Relaxed structures: Pmc21 AlInN2(010) [wurtzite (10-10)] on Pnma SrH2(001)

4 cells of AlInN2(010) on 3 of SrH2(001), with [10-1] along [100]; the film is strained by +4.2% and −1.3% in the plane and −0.8% along its normal. The learned potential PET-MAD placed the film on the substrate, for up to three pairs of terminations. DFT then relaxed up to 6 Å on each side of the interface, with the rest of the substrate held and the rest of the film rigid, and the same atoms of each slab alone.

The interface (32 Al, 60 H, 32 In, 64 N and 30 Sr atoms), relaxed in r2SCAN+rVV10:
218
Lattice="0 6.319 0 -11.494 0 0 0 0 53.76" pbc="T T F"
H -10.528 6.107 7.216
H -6.697 6.107 7.216
H -2.866 6.107 7.216
Sr -8.618 4.748 7.611
Sr -4.787 4.748 7.611
Sr -0.955 4.748 7.611
H -8.62 2.343 7.667
H -4.789 2.343 7.667
H -0.958 2.343 7.667
H -10.537 4.014 8.85
H -6.705 4.014 8.85
H -2.874 4.014 8.85
Sr -10.535 1.609 9.005
Sr -6.704 1.609 9.005
Sr -2.872 1.609 9.005
H -8.623 6.146 9.632
H -4.792 6.146 9.632
H -0.961 6.146 9.632
H -8.622 3.001 10.634
H -4.791 3.001 10.634
H -0.96 3.001 10.634
Sr -10.536 4.798 11.107
Sr -6.704 4.798 11.107
Sr -2.873 4.798 11.107
H -10.536 0.925 11.38
H -6.705 0.925 11.38
H -2.873 0.925 11.38
H -8.62 5.398 12.405
H -4.789 5.398 12.405
H -0.958 5.398 12.405
Sr -8.62 1.513 12.707
Sr -4.789 1.513 12.707
Sr -0.958 1.513 12.707
H -10.536 3.328 13.185
H -6.705 3.328 13.185
H -2.874 3.328 13.185
H -10.536 0.169 14.232
H -6.705 0.169 14.232
H -2.874 0.169 14.232
Sr -8.62 4.673 14.71
Sr -4.789 4.673 14.71
Sr -0.958 4.673 14.71
H -8.62 2.239 15.012
H -4.789 2.239 15.012
H -0.958 2.239 15.012
H -10.536 4.08 16.048
H -6.705 4.08 16.048
H -2.874 4.08 16.048
Sr -10.536 1.646 16.35
Sr -6.705 1.646 16.35
Sr -2.874 1.646 16.35
H -8.62 6.15 16.828
H -4.789 6.15 16.828
H -0.958 6.15 16.828
H -8.62 2.991 17.875
H -4.789 2.991 17.875
H -0.958 2.991 17.875
Sr -10.536 4.806 18.353
Sr -6.705 4.806 18.353
Sr -2.874 4.806 18.353
H -10.536 0.921 18.655
H -6.705 0.921 18.655
H -2.874 0.921 18.655
H -0.955 5.425 19.625
H -8.62 5.353 19.676
H -4.79 5.383 19.656
Sr -8.641 1.413 20.01
Sr -4.766 1.5 20.016
Sr -0.963 1.543 20.009
H -10.532 3.357 20.44
H -2.858 3.362 20.442
H -6.736 3.304 20.47
H -2.855 0.192 21.32
H -10.626 0.085 21.398
H -6.622 6.211 21.479
Sr -8.662 4.399 21.871
Sr -4.726 4.647 21.893
Sr -0.953 4.792 21.885
H -8.718 2.097 22.341
H -4.882 2.315 22.328
H -0.733 2.396 22.364
H -2.826 4.385 23.018
H -8.682 6.052 23.265
Sr -6.875 0.92 23.706
Sr -10.477 1.149 23.767
Sr -2.593 2.355 23.939
H -10.557 4.691 23.928
H -1.395 0.062 24.102
H -7.301 3.365 24.1
H -4.527 1.191 24.296
N -8.791 1.109 25.823
N -0.209 2.489 25.839
In -10.581 4.34 25.819
In -7.64 3.006 25.906
N -3.046 4.032 25.911
N -6.02 5.693 25.872
In -1.911 5.847 25.861
In -4.805 1.114 26.114
Al -4.772 4.445 26.671
Al -7.687 6.107 26.714
Al -10.492 1.323 26.783
Al -1.841 2.86 26.814
N -2.825 1.191 26.89
N -5.771 2.825 26.923
N -8.725 4.489 26.91
N -11.489 5.966 26.878
N -7.214 0.487 28.442
N -4.324 5.21 28.409
N -10.073 2.058 28.467
N -1.43 3.623 28.483
Al -3.296 0.494 28.611
Al -6.223 2.111 28.62
Al -9.095 3.7 28.606
Al -0.435 5.253 28.597
N -4.481 1.784 29.434
N -7.375 3.396 29.445
N -1.596 0.203 29.452
In -9.055 0.509 29.532
In -0.432 2.075 29.547
In -3.322 3.674 29.511
N -10.237 4.966 29.463
In -6.18 5.263 29.498
In -4.751 1.301 31.54
In -7.625 2.88 31.54
In -10.498 4.46 31.54
In -1.878 6.04 31.54
N -8.796 0.999 31.616
N -0.176 2.579 31.616
N -3.049 4.158 31.616
N -5.923 5.738 31.616
Al -10.508 1.313 32.472
Al -1.887 2.893 32.472
Al -4.761 4.473 32.472
Al -7.634 6.052 32.472
N -2.889 1.265 32.622
N -5.762 2.844 32.622
N -8.636 4.424 32.622
N -0.015 6.004 32.622
N -7.197 0.476 34.155
N -10.07 2.055 34.155
N -1.45 3.635 34.155
N -4.323 5.215 34.155
Al -3.323 0.524 34.307
Al -6.197 2.104 34.307
Al -9.07 3.684 34.307
Al -0.45 5.263 34.307
N -1.611 0.21 35.164
In -9.059 0.511 35.238
N -4.485 1.79 35.164
In -0.439 2.09 35.238
N -7.358 3.37 35.164
In -3.312 3.67 35.238
N -10.232 4.95 35.164
In -6.186 5.25 35.238
N -8.796 0.999 37.334
In -4.751 1.301 37.258
N -0.176 2.579 37.334
In -7.625 2.88 37.258
N -3.049 4.158 37.334
In -10.498 4.46 37.258
N -5.923 5.738 37.334
In -1.878 6.04 37.258
Al -10.508 1.313 38.19
Al -1.887 2.893 38.19
Al -4.761 4.473 38.19
Al -7.634 6.052 38.19
N -2.889 1.265 38.341
N -5.762 2.844 38.341
N -8.636 4.424 38.341
N -0.015 6.004 38.341
N -7.197 0.476 39.874
N -10.07 2.055 39.874
N -1.45 3.635 39.874
N -4.323 5.215 39.874
Al -3.323 0.524 40.026
Al -6.197 2.104 40.026
Al -9.07 3.684 40.026
Al -0.45 5.263 40.026
N -1.611 0.21 40.882
N -4.485 1.79 40.882
N -7.358 3.37 40.882
N -10.232 4.95 40.882
In -9.059 0.511 40.957
In -0.439 2.09 40.957
In -3.312 3.67 40.957
In -6.186 5.25 40.957
N -8.79 1.014 43.04
In -4.739 1.316 42.982
N -0.169 2.593 43.04
In -7.612 2.896 42.982
N -3.043 4.173 43.04
In -10.486 4.475 42.982
N -5.916 5.753 43.04
In -1.865 6.055 42.982
Al -10.509 1.306 43.843
Al -1.889 2.886 43.843
Al -4.762 4.465 43.843
Al -7.636 6.045 43.843
N -2.885 1.265 44.06
N -5.759 2.845 44.06
N -8.632 4.424 44.06
N -0.012 6.004 44.06
N -7.202 0.451 45.587
N -10.075 2.03 45.587
N -1.455 3.61 45.587
N -4.328 5.19 45.587
Al -3.325 0.504 45.82
Al -6.199 2.083 45.82
Al -9.072 3.663 45.82
Al -0.452 5.243 45.82
In -9.158 0.307 46.397
In -0.538 1.887 46.397
In -3.411 3.467 46.397
In -6.285 5.047 46.397
N -1.633 0.167 46.579
N -4.506 1.747 46.579
N -7.38 3.327 46.579
N -10.253 4.906 46.579

The strained slab of Pmc21 AlInN2(010) [wurtzite (10-10)] alone (32 Al, 32 In and 64 N atoms), relaxed in r2SCAN+rVV10:
128
Lattice="0 6.319 0 -11.494 0 0 0 0 34.56" pbc="T T F"
N -8.816 0.96 6.952
N -0.196 2.54 6.951
N -3.069 4.12 6.951
N -5.943 5.7 6.951
In -4.846 1.11 7.106
In -7.72 2.689 7.106
In -10.593 4.269 7.106
In -1.973 5.849 7.106
Al -10.508 1.298 7.699
Al -1.887 2.878 7.699
Al -4.761 4.457 7.699
Al -7.634 6.037 7.699
N -2.895 1.244 7.936
N -5.768 2.824 7.936
N -8.642 4.404 7.936
N -0.021 5.984 7.936
N -7.196 0.472 9.471
N -10.07 2.051 9.471
N -1.449 3.631 9.471
N -4.323 5.211 9.471
Al -3.329 0.513 9.671
Al -6.203 2.093 9.671
Al -9.076 3.672 9.672
Al -0.456 5.252 9.672
N -1.61 0.222 10.483
In -9.05 0.519 10.537
N -4.484 1.801 10.483
In -0.429 2.099 10.537
N -7.357 3.381 10.483
In -3.303 3.679 10.537
N -10.231 4.961 10.483
In -6.176 5.259 10.537
N -8.797 0.996 12.647
In -4.752 1.298 12.572
N -0.177 2.576 12.647
In -7.626 2.878 12.572
N -3.05 4.156 12.647
In -10.499 4.458 12.572
N -5.924 5.736 12.647
In -1.879 6.038 12.572
Al -10.508 1.311 13.504
Al -1.888 2.89 13.504
Al -4.761 4.47 13.504
Al -7.635 6.05 13.504
N -2.89 1.262 13.654
N -5.763 2.842 13.654
N -8.636 4.422 13.654
N -0.016 6.002 13.654
N -7.198 0.473 15.187
N -10.071 2.053 15.187
N -1.451 3.633 15.187
N -4.324 5.213 15.187
Al -3.324 0.522 15.339
Al -6.198 2.101 15.339
Al -9.071 3.681 15.339
Al -0.451 5.261 15.339
N -1.612 0.208 16.195
N -4.486 1.788 16.195
N -7.359 3.367 16.195
N -10.233 4.947 16.195
In -9.06 0.508 16.27
In -0.44 2.088 16.27
In -3.313 3.668 16.27
In -6.187 5.248 16.27
In -4.752 1.298 18.29
In -7.626 2.878 18.29
In -10.499 4.458 18.29
In -1.879 6.038 18.29
N -8.797 0.996 18.366
N -0.177 2.576 18.366
N -3.05 4.156 18.366
N -5.924 5.736 18.366
Al -10.508 1.311 19.222
Al -1.888 2.89 19.222
Al -4.761 4.47 19.222
Al -7.635 6.05 19.222
N -2.89 1.262 19.372
N -5.763 2.842 19.372
N -8.636 4.422 19.372
N -0.016 6.002 19.372
N -7.198 0.473 20.905
N -10.071 2.053 20.905
N -1.451 3.633 20.905
N -4.324 5.213 20.905
Al -3.324 0.522 21.058
Al -6.198 2.101 21.058
Al -9.071 3.681 21.058
Al -0.451 5.261 21.058
N -1.612 0.208 21.914
N -4.486 1.788 21.914
N -7.359 3.367 21.914
N -10.233 4.947 21.914
In -9.06 0.508 21.988
In -0.44 2.088 21.988
In -3.313 3.668 21.988
In -6.187 5.248 21.988
In -4.74 1.314 24.014
In -7.613 2.893 24.014
In -10.487 4.473 24.014
In -1.866 6.053 24.014
N -8.791 1.011 24.072
N -0.17 2.591 24.072
N -3.044 4.171 24.072
N -5.917 5.751 24.072
Al -10.51 1.304 24.875
Al -1.889 2.883 24.875
Al -4.763 4.463 24.875
Al -7.637 6.043 24.875
N -2.886 1.263 25.092
N -5.76 2.842 25.092
N -8.633 4.422 25.092
N -0.013 6.002 25.092
N -7.203 0.448 26.619
N -10.076 2.028 26.619
N -1.456 3.608 26.619
N -4.329 5.188 26.619
Al -3.326 0.501 26.851
Al -6.199 2.081 26.851
Al -9.073 3.661 26.851
Al -0.452 5.241 26.851
In -9.159 0.305 27.428
In -0.539 1.885 27.428
In -3.412 3.465 27.428
In -6.286 5.044 27.428
N -1.634 0.165 27.61
N -4.507 1.744 27.61
N -7.381 3.324 27.61
N -10.254 4.904 27.61
